Relaxed structures from a DFT study of Cl at the asymmetric 104° grain boundary (2 -3 5)/(-1 0 -1) in MnP-type NiSi

They can include metastable forms and reference structures, such as a clean host or a free molecule. Learned potentials proposed many of the starting structures, and made any amorphous part.

A form of the boundary (Cl8Ni154Si154), relaxed in r2SCAN:
316
Lattice="8.2657 0 0.0033 -1.4951 15.2944 -0.012 -2.0296 7.4383 30.9428" pbc="T T T"
Si 4.024 1.353 0.014
Si 2.758 13.918 -0.008
Si 3.787 9.469 0.285
Ni 6.91 11.541 0.313
Ni 2.842 11.574 0.341
Si -0.273 15.295 0.512
Ni 0.678 13.198 0.589
Ni 4.871 13.239 0.594
Si 0.901 8.219 0.798
Si 1.91 3.747 0.9
Ni 5.056 5.784 0.905
Ni 0.965 5.856 0.905
Si 0.777 10.831 0.865
Ni 7.113 7.432 1.283
Ni 3.022 7.484 1.301
Si 7.343 2.419 1.404
Si 7.172 5.054 1.4
Si 6.201 9.542 1.386
Ni 1.783 15.24 1.704
Ni 5.961 15.339 1.723
Si -1.364 13.229 1.814
Ni 1.193 1.731 1.932
Si 4.334 3.741 1.921
Ni 5.306 1.628 1.975
Si 3.906 14.548 2.249
Si 4.093 11.918 2.339
Si 5.095 7.44 2.506
Ni -0.003 9.508 2.589
Ni 4.169 9.551 2.59
Ni 2.018 11.152 2.889
Si 1.057 13.249 2.867
Si 2.192 6.158 2.973
Ni 6.182 11.196 2.957
Si 3.225 1.666 3.082
Ni 6.378 3.716 3.093
Ni 2.305 3.761 3.166
Si 2.14 8.796 3.161
Ni 0.13 5.396 3.391
Ni 4.316 5.423 3.456
Si -0.757 7.536 3.6
Si 0.25 3.022 3.732
Si -1.018 15.68 3.654
Ni 3.125 13.247 4.006
Si -0.015 11.185 4.144
Ni -0.978 13.307 4.08
Ni 5.146 14.925 4.211
Si 5.718 1.779 4.28
Ni 1.052 14.906 4.417
Si 6.365 5.391 4.573
Si 5.369 9.909 4.715
Si 5.212 12.544 4.682
Ni 1.312 7.459 4.788
Ni 5.508 7.526 4.803
Si 2.42 11.091 5.141
Ni 3.57 1.814 5.228
Si 3.467 4.105 5.186
Si 3.421 6.694 5.231
Ni -0.782 9.179 5.227
Si 3.135 15.106 5.296
Ni 7.772 1.655 5.4
Ni 3.387 9.035 5.388
Ni 5.596 3.473 5.721
Si 0.44 5.388 5.677
Ni 1.402 3.274 5.812
Si 0.387 13.473 6.072
Si 0.168 16.288 6.146
Si 6.363 14.802 6.163
Ni 0.342 11.107 6.418
Ni 4.372 11.237 6.474
Si 1.356 9.07 6.56
Ni 6.594 12.683 6.586
Ni 2.415 5.376 6.842
Ni 6.666 5.579 6.778
Si 7.575 3.399 6.901
Si 6.737 7.873 6.946
Si 2.201 12.426 7.144
Ni 0.594 7.058 7.212
Ni 4.591 7.173 7.152
Si 6.518 10.397 7.177
Ni 3.409 3.052 7.324
Cl 3.513 14.865 7.342
Si 4.643 4.86 7.413
Si 3.918 9.356 7.922
Cl 0.576 15.541 8.136
Si 5.214 12.563 8.269
Si 1.556 3.739 8.362
Si 2.792 6.81 8.478
Si 1.045 10.913 8.688
Cl 5.876 16.115 8.681
Ni 5.993 8.875 8.945
Ni 3.271 11.548 8.892
Si 6.855 4.946 9.047
Ni 1.878 8.826 9.004
Ni -1 11.789 9.029
Cl 3.025 17.406 9.025
Ni -0.443 2.961 9.115
Si -0.218 7.883 9.126
Ni 0.796 5.753 9.286
Ni 4.793 5.816 9.409
Ni 4.021 9.67 10.447
Ni 1.146 12.548 10.414
Ni -0.048 9.763 10.459
Ni 5.26 12.745 10.489
Ni 5.539 3.629 10.564
Ni 6.919 6.662 10.634
Si 6.105 10.59 10.625
Si -0.825 13.615 10.604
Ni 2.529 15.893 10.628
Ni 1.399 3.651 10.665
Ni 2.749 6.801 10.705
Ni -1.626 15.74 10.719
Si 3.448 4.585 10.775
Si 4.898 7.632 10.767
Si 0.431 16.734 10.829
Si 3.212 11.825 11.159
Si 4.51 14.859 11.229
Si 1.958 8.878 11.326
Si -2.238 17.994 11.393
Si 0.666 5.787 11.486
Si 2.091 14.1 11.896
Si 6.454 4.996 12.12
Si -0.411 8.12 12.112
Si 0.877 11.094 12.091
Si 3.59 17.218 12.087
Si 4.955 9.343 12.647
Si 6.22 12.351 12.597
Si 2.275 3.184 12.732
Si -0.665 15.349 12.703
Si 3.678 6.286 12.772
Ni -1.199 10.216 12.821
Ni 0.079 13.185 12.822
Ni 4.133 13.189 12.828
Ni 4.386 4.081 12.886
Ni 5.794 7.196 12.903
Ni 2.916 10.264 12.891
Ni 1.453 16.291 12.884
Ni 5.526 16.285 12.931
Ni 0.202 4.104 12.966
Ni 1.612 7.24 12.966
Ni -1.963 14.095 14.236
Ni 2.128 14.126 14.24
Ni 2.346 5.001 14.288
Ni 3.752 8.097 14.303
Ni 0.837 11.111 14.344
Ni 5.028 11.095 14.26
Ni -0.547 17.179 14.273
Ni 3.526 17.216 14.335
Ni 6.426 5.028 14.369
Ni -0.433 8.112 14.381
Si 4.238 15.011 14.414
Si 0.291 5.928 14.505
Si 1.696 8.984 14.55
Si 2.956 11.999 14.483
Si 5.654 18.114 14.465
Si 4.364 4.086 15.145
Si -1.214 10.224 15.102
Si 0.074 13.231 15.074
Si 1.465 16.277 15.122
Si 5.769 7.19 15.161
Si 3.288 6.432 15.827
Si 5.967 12.485 15.848
Si -1.016 15.519 15.788
Si 0.389 18.624 15.804
Si 4.679 9.478 15.875
Si 3.057 13.725 16.399
Si 4.462 16.782 16.444
Si -0.9 4.596 16.485
Si 0.516 7.699 16.535
Si 1.797 10.711 16.466
Ni 1.227 5.494 16.614
Ni 3.916 11.599 16.605
Ni 1.001 14.613 16.646
Ni 5.186 14.598 16.568
Ni -1.673 17.682 16.58
Ni 5.3 5.531 16.676
Ni 2.625 8.583 16.709
Ni 6.716 8.615 16.713
Ni -0.275 11.615 16.689
Ni 2.407 17.709 16.662
Ni -0.772 6.425 18.019
Ni -1.041 15.514 18.046
Ni 3.142 15.469 17.983
Ni 4.551 18.605 17.983
Ni 3.3 6.419 18.066
Ni 0.62 9.521 18.121
Ni 4.674 9.525 18.127
Ni 1.837 12.446 18.058
Ni 5.952 12.493 18.128
Ni 0.367 18.628 18.063
Si 5.418 7.361 18.246
Si 1.075 16.424 18.177
Si 2.478 19.526 18.217
Si -0.202 13.367 18.302
Si -1.466 10.359 18.352
Si 5.164 14.59 18.837
Si -1.701 17.714 18.829
Si 1.164 5.492 18.862
Si 3.876 11.615 18.858
Si 2.662 8.61 19.053
Si 4.087 16.922 19.463
Si -1.275 4.716 19.553
Si 2.795 13.832 19.624
Si 0.243 7.851 19.721
Si 1.541 10.885 19.79
Si 4.322 5.976 20.12
Ni 6.379 6.969 20.23
Si -0.145 15.078 20.182
Ni 2.004 15.909 20.244
Si 1.305 18.125 20.174
Ni 2.224 6.816 20.322
Si 5.578 9.095 20.345
Si -1.352 12.12 20.324
Ni -2.166 16.047 20.315
Ni 3.354 19.058 20.285
Ni -0.786 19.08 20.385
Ni -0.507 9.965 20.46
Ni 3.607 10.162 20.536
Ni 4.801 12.946 20.49
Ni 0.732 13.039 20.502
Ni -0.04 16.893 21.54
Ni 3.958 16.957 21.663
Si 4.972 14.827 21.823
Ni 5.196 19.748 21.834
Cl 1.728 5.304 21.924
Ni 5.753 10.92 21.92
Ni 2.875 13.883 21.945
Si -2.101 17.763 21.902
Ni -1.24 13.834 22.004
Ni 1.482 11.161 22.057
Cl -1.123 6.595 22.268
Si 3.708 11.797 22.261
Si 1.962 15.9 22.471
Si 3.197 18.971 22.588
Si -0.461 10.147 22.681
Cl 4.177 7.168 22.813
Si 0.835 13.353 23.027
Si 0.11 17.85 23.537
Cl 1.24 7.845 23.607
Ni 1.345 19.658 23.626
Ni 4.159 15.651 23.737
Si 2.552 10.284 23.805
Si -1.765 12.313 23.772
Ni 0.163 15.537 23.797
Si -1.984 14.837 24.004
Si -2.822 19.311 24.048
Ni 2.338 17.334 24.107
Ni -1.912 17.131 24.171
Ni -1.841 10.026 24.363
Si 3.397 13.64 24.389
Ni 0.381 11.473 24.475
Ni 4.411 11.603 24.532
Si 4.585 6.421 24.803
Si -1.61 7.908 24.786
Si 4.366 9.237 24.877
Ni 3.352 19.435 25.137
Ni -0.843 19.237 25.228
Si 4.313 17.322 25.272
Ni -3.019 21.055 25.55
Ni 1.366 13.675 25.562
Si 1.618 7.604 25.654
Ni 5.535 13.531 25.723
Si 1.332 16.016 25.718
Ni 1.183 20.895 25.721
Si 2.333 11.618 25.808
Si 1.286 18.605 25.763
Ni -0.754 15.184 26.147
Si -0.615 12.8 26.234
Ni 3.441 15.25 26.162
Si -0.459 10.166 26.267
Si -1.612 17.319 26.376
Ni 3.701 7.804 26.532
Ni -0.393 7.785 26.738
Si -0.965 20.93 26.669
Si 4.768 11.525 26.806
Ni 5.731 9.403 26.869
Ni 1.628 9.463 26.943
Si 4.503 19.688 27.217
Si 5.771 7.03 27.295
Si 5.51 15.174 27.349
Ni 0.438 17.287 27.494
Ni 4.623 17.314 27.558
Si 2.613 13.913 27.789
Ni 2.448 18.949 27.784
Ni -1.625 18.994 27.856
Si 1.528 21.044 27.867
Ni -1.428 11.513 27.992
Si 2.561 16.551 27.976
Si 3.696 9.461 28.083
Ni 2.735 11.557 28.06
Ni 0.584 13.158 28.36
Ni 4.756 13.201 28.36
Si -0.342 15.27 28.443
Si 0.66 10.791 28.611
Si 0.847 8.162 28.7
Si 0.419 18.969 29.028
Ni 3.56 20.978 29.017
Ni -0.553 21.081 28.974
Si -2.149 9.481 29.132
Ni -1.208 7.371 29.227
Ni 2.97 7.47 29.245
Si -2.419 17.655 29.549
Si -2.59 20.29 29.545
Si -1.447 13.167 29.563
Ni 1.731 15.226 29.649
Ni -2.36 15.278 29.666
Ni -0.303 16.925 30.044
Ni 3.789 16.854 30.044
Si 2.843 18.963 30.049
Si 3.976 11.879 30.084
Si 3.852 14.491 30.151
Si 5.026 7.415 30.437
Ni -0.118 9.47 30.355
Ni 4.076 9.512 30.36
Ni 1.911 11.136 30.608
Ni -2.157 11.169 30.636
Si 0.966 13.24 30.664

A form of the boundary (Cl8Ni154Si154), relaxed in r2SCAN:
316
Lattice="8.2657 0 -0.0036 -1.4951 15.2944 -0.0167 -1.7887 7.4434 30.9136" pbc="T T T"
Si 4.015 1.292 0.001
Si 2.742 13.968 0.006
Si 3.775 9.479 0.286
Ni 6.909 11.536 0.313
Ni 2.838 11.593 0.321
Si -0.276 15.307 0.529
Ni 0.68 13.206 0.571
Ni 4.853 13.25 0.595
Si 0.91 8.222 0.788
Si 1.901 3.733 0.89
Ni 0.977 5.849 0.917
Ni 5.062 5.768 0.916
Si 0.783 10.842 0.866
Ni 7.123 7.431 1.277
Ni 3.029 7.486 1.295
Si 7.359 2.4 1.407
Si 7.182 5.053 1.397
Si 6.199 9.532 1.368
Ni 1.77 15.279 1.735
Ni 5.959 15.337 1.7
Si 6.905 13.233 1.782
Si 4.304 3.735 1.945
Ni 5.28 1.645 1.97
Ni 1.222 1.715 1.995
Si 4.083 11.908 2.327
Si 3.874 14.56 2.271
Si 5.102 7.429 2.497
Ni 0.004 9.515 2.578
Ni 4.185 9.54 2.59
Ni 2.021 11.148 2.897
Ni 6.189 11.191 2.911
Si 1.067 13.262 2.851
Si 2.202 6.186 2.985
Ni 6.377 3.721 3.065
Ni 2.275 3.798 3.145
Si 2.147 8.811 3.146
Si 3.242 1.67 3.238
Ni 0.141 5.405 3.392
Ni 4.313 5.416 3.462
Si -0.747 7.546 3.591
Si 0.225 3.027 3.697
Si -1.026 15.65 3.697
Ni 3.118 13.224 4.023
Ni -0.987 13.304 4.012
Si -0.016 11.19 4.139
Ni 5.164 14.89 4.112
Si 5.679 1.694 4.227
Ni 1.082 14.919 4.447
Si 6.378 5.413 4.554
Si 5.215 12.529 4.63
Si 5.402 9.922 4.699
Ni 1.322 7.491 4.779
Ni 5.508 7.538 4.777
Si 3.481 4.04 5.157
Si 3.418 6.708 5.236
Ni -0.743 9.192 5.214
Si 2.417 11.178 5.202
Ni 3.386 9.072 5.346
Ni 7.713 1.645 5.359
Ni 3.69 1.716 5.455
Ni 5.659 3.478 5.596
Si 3.307 14.896 5.576
Ni 1.399 3.314 5.748
Si 0.451 5.414 5.676
Si 0.309 13.394 5.94
Si 0.055 16.343 5.961
Ni 4.465 11.201 6.431
Ni 0.35 11.179 6.456
Ni 6.518 12.862 6.482
Ni 2.395 12.966 6.501
Si 5.572 14.967 6.466
Si 1.382 9.113 6.552
Ni 2.467 5.322 6.846
Ni 6.67 5.534 6.788
Si 7.57 3.329 6.872
Si 6.767 7.851 6.906
Ni 4.64 7.129 7.122
Si 6.546 10.427 7.108
Ni 0.634 7.071 7.191
Si 4.638 4.708 7.303
Cl 2.799 17.047 7.665
Si 3.935 9.408 7.889
Cl 0.117 15.561 7.91
Si 1.45 3.746 8.217
Si 5.287 12.513 8.219
Si 2.904 6.805 8.456
Si 1.162 10.857 8.596
Cl 2.412 13.763 8.567
Cl 5.491 16.045 8.764
Ni 3.586 3.452 8.892
Ni 6.028 8.885 8.884
Ni 3.315 11.628 8.888
Si 7.057 4.893 8.988
Ni 1.899 8.743 8.982
Ni -0.908 11.744 8.953
Ni -0.448 2.812 9.095
Si -0.212 7.876 9.11
Ni 4.922 5.737 9.287
Ni 0.93 5.818 9.267
Ni 4.083 9.63 10.39
Ni 0.034 9.743 10.433
Ni 1.247 12.53 10.364
Ni 5.371 12.658 10.463
Ni 1.539 3.635 10.56
Ni 5.735 3.766 10.583
Ni 7.004 6.577 10.621
Si 6.19 10.535 10.59
Si -0.77 13.583 10.567
Ni -1.444 15.798 10.633
Si 2.698 15.817 10.623
Ni 2.853 6.799 10.691
Si 4.996 7.573 10.696
Si 0.602 16.761 10.654
Si 3.607 4.619 10.799
Si 3.33 11.763 11.163
Si 2.027 8.867 11.296
Si 4.807 14.757 11.285
Si -2.111 18.018 11.349
Si 0.81 5.754 11.462
Si 2.202 13.977 12.012
Si 3.739 17.357 12.04
Si -0.327 8.072 12.077
Si 0.952 11.088 12.055
Si 6.618 5.009 12.192
Si 5.035 9.322 12.623
Si 6.328 12.306 12.57
Si -0.515 15.376 12.628
Si 2.417 3.164 12.682
Si 3.771 6.316 12.761
Ni -1.109 10.17 12.797
Ni 0.172 13.192 12.786
Ni 4.242 13.151 12.839
Ni 1.611 16.278 12.829
Ni 4.501 4.128 12.902
Ni 5.889 7.199 12.901
Ni 2.999 10.237 12.877
Ni 5.654 16.291 12.868
Ni 0.361 4.078 12.956
Ni 1.699 7.242 12.953
Ni -1.852 14.091 14.19
Ni -0.422 17.166 14.223
Ni 2.46 5.007 14.283
Ni 3.844 8.097 14.302
Ni 0.932 11.104 14.317
Ni 5.141 11.085 14.252
Ni 2.239 14.116 14.278
Ni 3.647 17.228 14.302
Ni 6.527 5.031 14.402
Ni -0.337 8.095 14.364
Si 4.36 15.023 14.391
Si 5.774 18.11 14.433
Si 0.401 5.916 14.499
Si 1.777 8.978 14.529
Si 3.063 11.971 14.483
Si -1.109 10.207 15.089
Si 0.17 13.225 15.05
Si 1.581 16.275 15.083
Si 4.464 4.091 15.154
Si 5.867 7.195 15.169
Si 3.387 6.428 15.838
Si 6.077 12.496 15.832
Si -0.899 15.508 15.752
Si 0.504 18.612 15.767
Si 4.798 9.478 15.871
Si 1.905 10.732 16.438
Si 3.191 13.724 16.393
Si 4.567 16.787 16.422
Si -0.806 4.593 16.489
Si 0.608 7.68 16.53
Ni -1.559 17.672 16.519
Ni 1.321 5.475 16.619
Ni 2.73 8.587 16.643
Ni 4.036 11.599 16.605
Ni 1.124 14.605 16.62
Ni 5.305 14.608 16.557
Ni 2.508 17.695 16.638
Ni 5.39 5.536 16.698
Ni 6.821 8.612 16.731
Ni -0.173 11.618 16.67
Ni 1.97 12.466 18.044
Ni -0.92 15.503 18.02
Ni 3.27 15.461 17.968
Ni 0.468 18.575 18.019
Ni 4.607 18.625 17.965
Ni -0.686 6.411 18.053
Ni 3.358 6.425 18.093
Ni 4.797 9.511 18.135
Ni 0.727 9.552 18.082
Ni 6.078 12.533 18.124
Si 1.198 16.387 18.16
Si 2.551 19.539 18.239
Si 5.483 7.326 18.293
Si -0.067 13.38 18.298
Si -1.359 10.397 18.351
Si -1.65 17.693 18.729
Si 5.295 14.631 18.844
Si 1.229 5.346 18.881
Si 2.766 8.726 18.91
Si 4.016 11.615 18.866
Si 4.158 16.949 19.46
Si 0.162 7.946 19.636
Si 2.941 13.836 19.625
Si 5.585 19.98 19.556
Si 1.638 10.939 19.758
Si 1.362 18.084 20.123
Si -0.027 15.129 20.226
Ni 2.115 15.904 20.23
Si 4.366 5.942 20.267
Si 2.27 6.886 20.298
Ni 6.412 6.905 20.288
Si -1.222 12.167 20.331
Ni -2.035 16.126 20.3
Ni -0.767 18.937 20.338
Si 5.738 9.12 20.354
Ni 3.429 19.068 20.361
Ni -0.403 10.045 20.459
Ni 4.935 12.96 20.489
Ni 0.886 13.072 20.531
Ni 3.721 10.173 20.558
Ni 0.046 16.966 21.635
Ni 4.038 16.885 21.655
Si 5.18 14.826 21.811
Ni 5.416 19.891 21.827
Ni 3.07 13.96 21.939
Si -2.089 17.809 21.933
Ni 5.876 10.959 21.968
Ni 1.653 11.075 22.034
Ni -1.059 13.817 22.037
Ni 1.382 19.251 22.029
Cl -0.522 6.658 22.157
Si 3.806 11.846 22.326
Cl 2.557 8.94 22.355
Si 2.064 15.897 22.465
Si -0.319 10.19 22.702
Si 3.519 18.957 22.704
Cl 4.852 7.142 23.012
Si 1.033 13.295 23.033
Cl 2.17 5.656 23.256
Si 0.33 17.994 23.618
Ni 4.335 15.632 23.73
Si -1.578 12.276 23.814
Ni 0.328 15.574 23.799
Si -1.799 14.852 24.015
Si -2.601 19.373 24.049
Ni -1.702 17.169 24.134
Ni 2.502 17.381 24.075
Ni 2.574 9.737 24.42
Ni -1.55 9.841 24.439
Si 3.587 13.589 24.369
Si -0.604 7.736 24.456
Ni 0.504 11.501 24.49
Ni 4.618 11.523 24.465
Si 4.913 6.36 24.96
Si 4.659 9.309 24.981
Si 4.518 17.289 25.245
Ni 3.569 19.389 25.173
Si 1.661 7.807 25.345
Ni -0.691 19.225 25.325
Ni 1.278 20.987 25.466
Ni 1.583 13.631 25.575
Ni -2.744 21.058 25.562
Si 2.551 11.525 25.719
Ni 5.712 13.511 25.708
Si 1.55 15.995 25.685
Si 1.488 18.663 25.764
Ni -0.539 15.165 26.144
Ni 3.646 15.212 26.142
Si -0.434 12.78 26.223
Si -0.247 10.174 26.291
Si -1.41 17.289 26.368
Ni 3.887 7.783 26.474
Si -0.711 21.009 26.694
Ni -0.195 7.813 26.81
Si 4.984 11.512 26.782
Ni 5.955 9.398 26.909
Ni 1.851 9.479 26.899
Si 5.994 7.053 27.224
Si 4.743 19.676 27.224
Si 5.716 15.157 27.33
Ni 0.656 17.286 27.459
Ni 4.828 17.298 27.53
Si 1.727 21.033 27.683
Si 2.821 13.892 27.775
Ni 2.693 18.905 27.776
Si 2.767 16.517 27.936
Ni -1.409 18.982 27.856
Ni -1.221 11.512 28.01
Ni 2.947 11.555 28.024
Si 3.902 9.441 28.07
Ni 0.784 13.162 28.332
Ni 4.965 13.188 28.343
Si -0.134 15.274 28.424
Si 0.886 10.795 28.594
Si 1.094 8.143 28.65
Ni 3.746 20.988 28.926
Si 0.665 18.968 28.976
Ni -0.312 21.058 28.952
Si 6.329 9.47 29.136
Ni -0.99 7.366 29.221
Ni 3.198 7.424 29.186
Si -2.214 17.65 29.524
Si -2.391 20.302 29.514
Si -1.23 13.171 29.554
Ni 1.94 15.217 29.626
Ni -2.155 15.272 29.644
Ni -0.094 16.935 30.005
Ni 3.991 16.854 30.004
Si 3.067 18.97 30.032
Si 4.185 11.861 30.055
Si 4.059 14.481 30.133
Ni 0.116 9.453 30.326
Ni 4.288 9.497 30.35
Si 5.245 7.396 30.392
Ni 2.131 11.109 30.6
Ni -1.94 11.167 30.608
Si 1.194 13.224 30.636

The guest in the perfect crystal (ClNi72Si72), relaxed in r2SCAN:
145
Lattice="12.5625 0 0 3.4663 12.0748 0 0.1865 -5.8063 11.2966" pbc="T T T"
Si 12.653 1.294 0.314
Si 2.752 3.301 0.341
Si 10.763 9.33 0.346
Si 13.414 11.325 0.327
Si 5.43 5.317 0.366
Si 8.099 7.329 0.358
Si 5.47 -0.254 0.944
Si 13.432 5.736 0.945
Si 8.115 1.749 0.999
Si 10.773 3.752 0.994
Si 3.567 7.763 0.994
Si 6.247 9.789 0.987
Ni 7.728 -0.52 1.128
Ni 13.056 3.494 1.122
Ni 3.169 5.496 1.129
Ni 5.852 7.528 1.134
Ni 8.534 9.548 1.119
Ni 1.483 -0.445 1.163
Ni 10.403 1.473 1.154
Ni 4.112 1.56 1.179
Ni 6.76 3.555 1.216
Ni 9.426 5.564 1.207
Ni 12.063 7.545 1.178
Ni 14.704 9.508 1.17
Si 12.184 -0.896 2.33
Ni 3.789 -0.694 2.487
Ni 6.363 1.281 2.546
Ni 11.713 5.302 2.547
Ni 14.317 7.23 2.491
Ni 4.494 9.324 2.486
Ni 9.912 -0.711 2.583
Ni 12.635 1.343 2.575
Ni 2.73 3.33 2.61
Ni 9.048 3.278 2.567
Ni 5.403 5.329 2.624
Ni 8.091 7.354 2.62
Ni 10.737 9.361 2.611
Si 2.395 1.067 2.709
Si 13.005 9.055 2.719
Si 5.015 3.072 2.78
Si 7.697 5.083 2.781
Si 10.363 7.094 2.782
Si 7.667 -0.468 3.376
Si 10.368 1.518 3.418
Si 13.029 3.566 3.375
Si 3.154 5.51 3.396
Si 5.88 7.493 3.373
Si 8.528 9.565 3.391
Si 2.762 -1.827 4.092
Si 5.233 0.05 4.131
Si 7.858 2.067 4.119
Si 10.542 4.083 4.117
Si 13.205 6.05 4.133
Si 3.126 7.913 4.094
Si 10.175 -1.592 4.649
Si 13.416 0.849 4.639
Si 3.361 2.532 4.746
Si 11.336 8.54 4.748
Si 6.026 4.516 4.759
Si 8.696 6.53 4.76
Cl 12.401 -1.166 4.852
Ni 2.995 0.276 4.917
Ni 5.633 2.256 4.913
Ni 8.307 4.266 4.913
Ni 10.975 6.276 4.913
Ni 13.605 8.265 4.921
Ni 4.907 8.777 4.89
Ni 6.563 -1.713 4.969
Ni 9.15 0.318 4.974
Ni 11.859 2.353 4.972
Ni 14.534 4.288 4.968
Ni 4.645 6.261 4.984
Ni 7.4 8.337 4.984
Ni 4.295 3.998 6.342
Ni 6.98 6.023 6.342
Ni 9.673 8.051 6.345
Ni 8.825 -2.005 6.387
Ni 5.215 0.046 6.397
Ni 11.464 0.039 6.423
Ni 14.186 2.03 6.377
Ni 7.855 2.063 6.393
Ni 10.541 4.085 6.389
Ni 13.217 6.07 6.396
Ni 2.662 -1.922 6.481
Si 10.13 1.831 6.548
Ni 15.812 7.982 6.484
Si 4.891 -2.228 6.584
Si 7.476 -0.197 6.585
Si 12.818 3.828 6.569
Si 2.93 5.756 6.585
Si 5.65 7.793 6.668
Si 2.974 0.258 7.187
Si 5.628 2.253 7.183
Si 8.303 4.266 7.18
Si 10.982 6.281 7.179
Si 13.629 8.279 7.189
Si 12.987 -1.956 7.309
Si 7.699 -3.269 7.923
Si 10.378 -1.271 7.918
Si 13.037 0.734 7.898
Si 3.147 2.774 7.916
Si 5.809 4.785 7.892
Si 8.501 6.809 7.885
Si 5.839 -0.778 8.543
Si 8.491 1.237 8.527
Si 11.153 3.236 8.514
Si 13.842 5.236 8.534
Si 3.214 -2.793 8.556
Si 3.941 7.211 8.558
Ni 5.486 -3.056 8.703
Ni 8.123 -1.033 8.691
Ni 4.48 1.017 8.747
Ni 10.77 0.976 8.682
Ni 7.138 3.033 8.738
Ni 13.441 2.969 8.666
Ni 3.564 4.957 8.704
Ni 9.815 5.045 8.733
Ni 6.252 7.001 8.69
Ni 12.486 7.036 8.746
Ni 11.664 -3.059 8.776
Ni 1.848 -0.983 8.77
Ni 1.435 -3.275 10.072
Ni 4.122 -1.262 10.11
Ni 6.771 0.754 10.11
Ni 13.013 0.771 10.142
Ni 9.436 2.76 10.092
Ni 12.098 4.755 10.078
Ni 8.483 6.833 10.142
Ni 14.779 6.75 10.114
Ni 7.691 -3.238 10.175
Ni 10.344 -1.247 10.163
Ni 3.126 2.787 10.166
Ni 5.806 4.811 10.152
Si 9.959 -3.519 10.332
Si 12.627 -1.492 10.29
Si 2.753 0.536 10.324
Si 5.412 2.551 10.309
Si 8.084 4.563 10.301
Si 10.763 6.57 10.301
Si 2.786 -5.018 10.922
Si 5.454 -3.015 10.946
Si 8.104 -1.018 10.95
Si 10.753 0.978 10.925
Si 13.405 2.976 10.906
Si 3.563 4.982 10.951

The guest in the perfect crystal (ClNi72Si72), relaxed in r2SCAN:
145
Lattice="12.5625 0 0 3.4663 12.0748 0 0.1865 -5.8063 11.2966" pbc="T T T"
Si 13.321 11.495 0.29
Si 12.642 1.306 0.372
Si 2.759 3.251 0.366
Si 8.146 7.307 0.362
Si 10.75 9.341 0.367
Si 5.572 5.129 0.471
Si 5.42 -0.273 1.004
Si 8.137 1.704 1.012
Si 10.799 3.769 1.009
Si 13.434 5.784 1.007
Si 6.229 9.822 1.008
Ni 6.025 7.528 1.146
Ni 14.55 9.871 1.054
Ni 1.393 -0.462 1.215
Ni 7.683 -0.533 1.155
Ni 4.085 1.527 1.231
Ni 10.412 1.521 1.157
Ni 13.085 3.515 1.16
Ni 3.129 5.35 1.153
Ni 9.438 5.551 1.227
Ni 12.09 7.592 1.213
Ni 8.506 9.533 1.156
Ni 6.805 3.48 1.263
Cl 3.208 8.255 1.66
Ni 3.731 -0.746 2.594
Ni 9.94 -0.697 2.639
Ni 6.376 1.249 2.586
Ni 12.65 1.339 2.638
Ni 9.063 3.267 2.584
Ni 11.725 5.266 2.594
Ni 8.152 7.338 2.647
Ni 10.713 9.34 2.636
Ni 2.732 3.257 2.654
Ni 5.411 5.338 2.677
Ni 14.274 7.127 2.749
Ni 4.707 9.386 2.746
Si 12.256 -0.912 2.77
Si 2.356 1.018 2.81
Si 5.021 3.052 2.815
Si 7.714 5.079 2.807
Si 10.407 7.07 2.805
Si 12.983 9.093 2.776
Si 7.7 -0.519 3.417
Si 10.394 1.502 3.417
Si 13.067 3.514 3.436
Si 3.163 5.449 3.448
Si 5.926 7.532 3.441
Si 8.51 9.556 3.431
Si 7.886 2.034 4.134
Si 10.566 4.036 4.142
Si 2.648 -1.969 4.228
Si 5.228 0.022 4.158
Si 13.198 5.969 4.23
Si 3.367 8.045 4.235
Si 10.564 -1.526 4.742
Si 13.246 0.48 4.766
Si 3.364 2.476 4.784
Si 6.045 4.501 4.779
Si 8.728 6.515 4.776
Si 11.373 8.529 4.769
Ni 12.835 -1.79 4.902
Ni 5.644 2.237 4.935
Ni 8.326 4.25 4.916
Ni 10.998 6.258 4.947
Ni 13.669 8.296 4.918
Ni 6.554 -1.745 4.991
Ni 2.974 0.225 4.951
Ni 9.214 0.266 4.966
Ni 11.888 2.275 4.987
Ni 14.571 4.251 5.028
Ni 4.689 6.306 4.986
Ni 7.394 8.314 5.022
Ni 8.852 -2.022 6.335
Ni 11.498 -0.012 6.314
Ni 4.313 4.025 6.348
Ni 6.989 6.053 6.331
Ni 2.554 -1.964 6.447
Ni 5.206 0.045 6.422
Ni 1.619 1.992 6.353
Ni 7.874 2.048 6.397
Ni 10.545 4.061 6.398
Ni 9.666 8.048 6.356
Ni 15.903 8.088 6.442
Si 10.152 1.789 6.546
Ni 13.221 6.066 6.451
Si 4.842 -2.229 6.584
Si 7.499 -0.219 6.554
Si 12.824 3.796 6.562
Si 2.948 5.821 6.557
Si 5.635 7.847 6.569
Si 12.82 -1.769 7.157
Si 2.95 0.247 7.213
Si 5.637 2.266 7.196
Si 8.313 4.294 7.161
Si 10.979 6.281 7.205
Si 13.649 8.294 7.188
Si 7.7 -3.251 7.913
Si 10.357 -1.246 7.898
Si 12.986 0.761 7.877
Si 3.127 2.802 7.877
Si 5.828 4.833 7.878
Si 8.49 6.817 7.903
Si 5.84 -0.787 8.513
Si 8.482 1.221 8.533
Si 11.147 3.23 8.511
Si 3.97 7.279 8.532
Si 3.179 -2.782 8.566
Si 13.852 5.241 8.558
Ni 5.455 -3.049 8.71
Ni 11.689 -2.998 8.744
Ni 1.75 -1.035 8.715
Ni 8.116 -1.037 8.699
Ni 10.752 0.969 8.68
Ni 13.43 2.968 8.664
Ni 7.191 3.06 8.707
Ni 3.586 5.018 8.665
Ni 9.806 5.044 8.734
Ni 6.255 7.037 8.688
Ni 4.473 1.028 8.768
Ni 12.495 7.056 8.753
Ni 1.425 -3.283 10.102
Ni 4.151 -1.23 10.145
Ni 6.737 0.71 10.135
Ni 12.901 0.776 10.145
Ni 3.132 2.804 10.103
Ni 9.445 2.758 10.092
Ni 12.056 4.769 10.066
Ni 5.841 4.924 10.147
Ni 14.798 6.834 10.074
Ni 7.694 -3.257 10.174
Ni 10.358 -1.21 10.168
Si 2.509 0.471 10.187
Si 5.552 2.751 10.204
Ni 8.455 6.822 10.168
Si 9.97 -3.469 10.319
Si 12.622 -1.505 10.338
Si 8.112 4.563 10.333
Si 10.733 6.569 10.314
Si 13.384 3.02 10.897
Si 3.555 5.079 10.9
Si 2.754 -5.014 10.966
Si 5.451 -3.071 10.968
Si 8.136 -1.052 10.962
Si 10.744 1.006 10.96
Si 4.386 1.128 11.235
